Relaxed structures from a DFT study of CH3NH adsorbed on Hf/N-terminated HfN(100)

They can include metastable forms and reference structures, such as a clean host or a free molecule. Learned potentials proposed many of the starting structures, and made any amorphous part.

A slab (CH4Hf40N41), relaxed in rev-vdW-DF2 with the first 40 atoms held:
86
Lattice="10.1277 0 0 0 10.1277 0 0 0 25" pbc="T T F"
N 0.01 0 6
Hf 5.074 0 6
N 3.048 1.013 6
Hf 8.112 1.013 6
Hf 1.023 2.026 6
N 6.087 2.026 6
Hf 4.061 3.038 6
N 9.125 3.038 6
N 2.035 4.051 6
Hf 7.099 4.051 6
Hf 0.01 5.064 6
N 5.074 5.064 6
Hf 3.048 6.077 6
N 8.112 6.077 6
N 1.023 7.089 6
Hf 6.087 7.089 6
N 4.061 8.102 6
Hf 9.125 8.102 6
Hf 2.035 9.115 6
N 7.099 9.115 6
Hf 0.01 0 8.265
N 5.074 0 8.265
Hf 3.048 1.013 8.265
N 8.112 1.013 8.265
N 1.023 2.026 8.265
Hf 6.087 2.026 8.265
N 4.061 3.038 8.265
Hf 9.125 3.038 8.265
Hf 2.035 4.051 8.265
N 7.099 4.051 8.265
N 0.01 5.064 8.265
Hf 5.074 5.064 8.265
N 3.048 6.077 8.265
Hf 8.112 6.077 8.265
Hf 1.023 7.089 8.265
N 6.087 7.089 8.265
Hf 4.061 8.102 8.265
N 9.125 8.102 8.265
N 2.035 9.115 8.265
Hf 7.099 9.115 8.265
Hf 5.066 0.003 10.519
N 3.052 1.017 10.547
Hf 8.121 1.008 10.519
Hf 1.035 2.025 10.53
Hf 4.068 3.056 10.54
Hf 7.096 4.068 10.504
Hf 10.127 5.075 10.539
Hf 3.058 6.067 10.538
Hf 6.089 7.074 10.507
Hf 9.118 8.085 10.54
Hf 2.024 9.116 10.53
N 0.007 10.124 10.547
N 6.093 2.031 10.554
N 9.124 3.04 10.555
N 2.033 4.053 10.565
N 5.08 5.068 10.608
N 8.105 6.073 10.608
N 1.025 7.088 10.566
N 4.062 8.101 10.559
N 7.093 9.109 10.558
Hf 3.045 1.016 12.707
Hf 6.084 2.011 12.697
Hf 9.141 3.02 12.698
N 7.13 3.964 12.699
Hf 2.051 4.053 12.724
Hf 1.007 7.088 12.725
N 6.056 7.176 12.707
Hf 4.043 8.122 12.704
Hf 7.101 9.131 12.703
Hf 0.015 10.125 12.707
N 5.07 0.004 12.846
N 8.115 1.012 12.847
N 1.03 2.028 12.858
N 4.079 3.052 12.867
Hf 5.138 5.088 12.87
N 10.124 5.06 12.865
N 3.062 6.08 12.863
Hf 8.047 6.054 12.87
N 9.107 8.089 12.864
N 2.028 9.114 12.858
N 6.586 5.594 14.674
H 6.289 6.483 15.095
H 7.221 3.688 15.317
C 6.899 4.649 15.755
H 6.027 4.435 16.401
H 7.721 5.001 16.405

A slab (CH4Hf40N41), relaxed in rev-vdW-DF2 with the first 40 atoms held:
86
Lattice="10.1277 0 0 0 10.1277 0 0 0 25" pbc="T T F"
N 0.01 0 6
Hf 5.074 0 6
N 3.048 1.013 6
Hf 8.112 1.013 6
Hf 1.023 2.026 6
N 6.087 2.026 6
Hf 4.061 3.038 6
N 9.125 3.038 6
N 2.035 4.051 6
Hf 7.099 4.051 6
Hf 0.01 5.064 6
N 5.074 5.064 6
Hf 3.048 6.077 6
N 8.112 6.077 6
N 1.023 7.089 6
Hf 6.087 7.089 6
N 4.061 8.102 6
Hf 9.125 8.102 6
Hf 2.035 9.115 6
N 7.099 9.115 6
Hf 0.01 0 8.265
N 5.074 0 8.265
Hf 3.048 1.013 8.265
N 8.112 1.013 8.265
N 1.023 2.026 8.265
Hf 6.087 2.026 8.265
N 4.061 3.038 8.265
Hf 9.125 3.038 8.265
Hf 2.035 4.051 8.265
N 7.099 4.051 8.265
N 0.01 5.064 8.265
Hf 5.074 5.064 8.265
N 3.048 6.077 8.265
Hf 8.112 6.077 8.265
Hf 1.023 7.089 8.265
N 6.087 7.089 8.265
Hf 4.061 8.102 8.265
N 9.125 8.102 8.265
N 2.035 9.115 8.265
Hf 7.099 9.115 8.265
N 0.01 0 10.547
Hf 5.072 -0.001 10.529
Hf 8.115 1.016 10.528
Hf 1.027 2.024 10.53
Hf 4.076 3.061 10.529
Hf 7.077 4.061 10.526
Hf 0.01 5.063 10.531
Hf 3.073 6.065 10.525
Hf 6.072 7.066 10.525
Hf 9.12 8.104 10.53
Hf 2.034 9.113 10.53
N 3.053 1.021 10.559
N 6.087 2.027 10.558
N 9.118 3.042 10.559
N 2.038 4.053 10.558
N 5.074 5.063 10.583
N 8.109 6.076 10.559
N 1.031 7.084 10.56
N 4.061 8.1 10.555
N 7.094 9.106 10.557
Hf 0.009 -0.001 12.711
Hf 3.043 1.008 12.709
Hf 6.093 2.01 12.709
Hf 9.131 3.034 12.709
Hf 2.027 4.048 12.711
Hf 8.12 6.078 12.712
Hf 1.015 7.094 12.707
Hf 4.058 8.114 12.709
Hf 7.106 9.119 12.706
N 4.058 3.032 12.821
N 7.104 4.043 12.818
N 3.038 6.085 12.799
N 6.09 7.098 12.801
N 5.075 -0.001 12.854
N 8.114 1.015 12.855
N 1.027 2.025 12.856
N 0.011 5.063 12.855
N 9.12 8.102 12.856
N 2.034 9.11 12.857
Hf 5.075 5.065 13.002
N 5.006 5.237 15.078
H 4.801 7.325 15.293
H 5.173 4.441 15.696
C 4.545 6.386 15.833
H 3.445 6.403 15.994
H 5.026 6.475 16.823

A slab (CH4Hf40N41), relaxed in rev-vdW-DF2 with the first 40 atoms held:
86
Lattice="10.1277 0 0 0 10.1277 0 0 0 25" pbc="T T F"
N 0.01 0 6
Hf 5.074 0 6
N 3.048 1.013 6
Hf 8.112 1.013 6
Hf 1.023 2.026 6
N 6.087 2.026 6
Hf 4.061 3.038 6
N 9.125 3.038 6
N 2.035 4.051 6
Hf 7.099 4.051 6
Hf 0.01 5.064 6
N 5.074 5.064 6
Hf 3.048 6.077 6
N 8.112 6.077 6
N 1.023 7.089 6
Hf 6.087 7.089 6
N 4.061 8.102 6
Hf 9.125 8.102 6
Hf 2.035 9.115 6
N 7.099 9.115 6
Hf 0.01 0 8.265
N 5.074 0 8.265
Hf 3.048 1.013 8.265
N 8.112 1.013 8.265
N 1.023 2.026 8.265
Hf 6.087 2.026 8.265
N 4.061 3.038 8.265
Hf 9.125 3.038 8.265
Hf 2.035 4.051 8.265
N 7.099 4.051 8.265
N 0.01 5.064 8.265
Hf 5.074 5.064 8.265
N 3.048 6.077 8.265
Hf 8.112 6.077 8.265
Hf 1.023 7.089 8.265
N 6.087 7.089 8.265
Hf 4.061 8.102 8.265
N 9.125 8.102 8.265
N 2.035 9.115 8.265
Hf 7.099 9.115 8.265
Hf 5.064 0.01 10.538
Hf 8.123 1.002 10.539
Hf 1.026 2.009 10.504
Hf 4.054 3.021 10.54
Hf 7.088 4.051 10.53
Hf 0.001 5.068 10.519
N 5.07 5.06 10.547
Hf 3.057 6.073 10.519
N 8.116 6.081 10.547
Hf 6.098 7.089 10.53
Hf 9.132 8.119 10.54
Hf 2.033 9.13 10.507
N 0.017 0.004 10.608
N 3.042 1.008 10.609
N 6.089 2.023 10.565
N 9.126 3.037 10.555
N 2.029 4.046 10.554
N 1.029 7.095 10.558
N 4.06 8.104 10.559
N 7.098 9.117 10.566
Hf 6.072 2.024 12.724
N 0.992 2.113 12.699
Hf 9.109 3.057 12.698
Hf 2.038 4.066 12.697
Hf 5.077 5.061 12.707
Hf 8.108 6.079 12.707
Hf 1.021 7.073 12.703
Hf 4.079 8.083 12.705
N 2.066 9.029 12.706
Hf 7.116 9.116 12.726
N 0.007 5.064 12.847
N 3.052 6.073 12.846
Hf 0.075 0.022 12.87
Hf 2.985 0.989 12.87
N 8.126 1.017 12.865
N 4.043 3.025 12.867
N 7.092 4.049 12.858
N 6.095 7.091 12.858
N 9.143 8.115 12.864
N 5.061 10.124 12.863
N 1.535 0.481 14.674
H 1.834 9.722 15.096
H 0.899 2.387 15.315
C 1.221 1.427 15.754
H 0.399 1.075 16.405
H 2.092 1.641 16.4

A slab (CH4Hf40N41), relaxed in rev-vdW-DF2 with the first 40 atoms held:
86
Lattice="10.1277 0 0 0 10.1277 0 0 0 25" pbc="T T F"
N 0.01 0 6
Hf 5.074 0 6
N 3.048 1.013 6
Hf 8.112 1.013 6
Hf 1.023 2.026 6
N 6.087 2.026 6
Hf 4.061 3.038 6
N 9.125 3.038 6
N 2.035 4.051 6
Hf 7.099 4.051 6
Hf 0.01 5.064 6
N 5.074 5.064 6
Hf 3.048 6.077 6
N 8.112 6.077 6
N 1.023 7.089 6
Hf 6.087 7.089 6
N 4.061 8.102 6
Hf 9.125 8.102 6
Hf 2.035 9.115 6
N 7.099 9.115 6
Hf 0.01 0 8.265
N 5.074 0 8.265
Hf 3.048 1.013 8.265
N 8.112 1.013 8.265
N 1.023 2.026 8.265
Hf 6.087 2.026 8.265
N 4.061 3.038 8.265
Hf 9.125 3.038 8.265
Hf 2.035 4.051 8.265
N 7.099 4.051 8.265
N 0.01 5.064 8.265
Hf 5.074 5.064 8.265
N 3.048 6.077 8.265
Hf 8.112 6.077 8.265
Hf 1.023 7.089 8.265
N 6.087 7.089 8.265
Hf 4.061 8.102 8.265
N 9.125 8.102 8.265
N 2.035 9.115 8.265
Hf 7.099 9.115 8.265
N 0.01 0 10.547
Hf 5.072 -0.001 10.529
Hf 8.115 1.016 10.528
Hf 1.027 2.024 10.53
Hf 4.075 3.06 10.526
Hf 7.076 4.062 10.528
Hf 0.01 5.063 10.531
Hf 3.073 6.065 10.525
Hf 6.072 7.065 10.525
Hf 9.121 8.103 10.53
Hf 2.033 9.112 10.53
N 3.053 1.021 10.559
N 6.087 2.027 10.558
N 9.118 3.042 10.559
N 2.039 4.052 10.559
N 5.074 5.063 10.583
N 8.109 6.076 10.558
N 1.031 7.084 10.558
N 4.061 8.1 10.556
N 7.094 9.106 10.559
Hf 0.01 -0.001 12.711
Hf 3.043 1.008 12.709
Hf 6.092 2.01 12.709
Hf 9.131 3.035 12.71
Hf 2.028 4.048 12.712
Hf 8.121 6.078 12.711
Hf 1.015 7.093 12.707
Hf 4.057 8.114 12.708
Hf 7.105 9.119 12.707
N 4.058 3.031 12.816
N 7.104 4.043 12.822
N 3.041 6.084 12.803
N 6.091 7.101 12.799
N 8.114 1.015 12.854
N 1.027 2.025 12.856
N 0.01 5.063 12.855
N 9.12 8.102 12.856
N 2.033 9.11 12.856
N 5.075 10.126 12.854
Hf 5.072 5.064 13.004
N 5.035 5.233 15.08
H 3.93 7.015 15.316
H 5.401 4.5 15.689
C 4.704 6.419 15.848
H 5.568 7.098 16.014
H 4.272 6.186 16.838
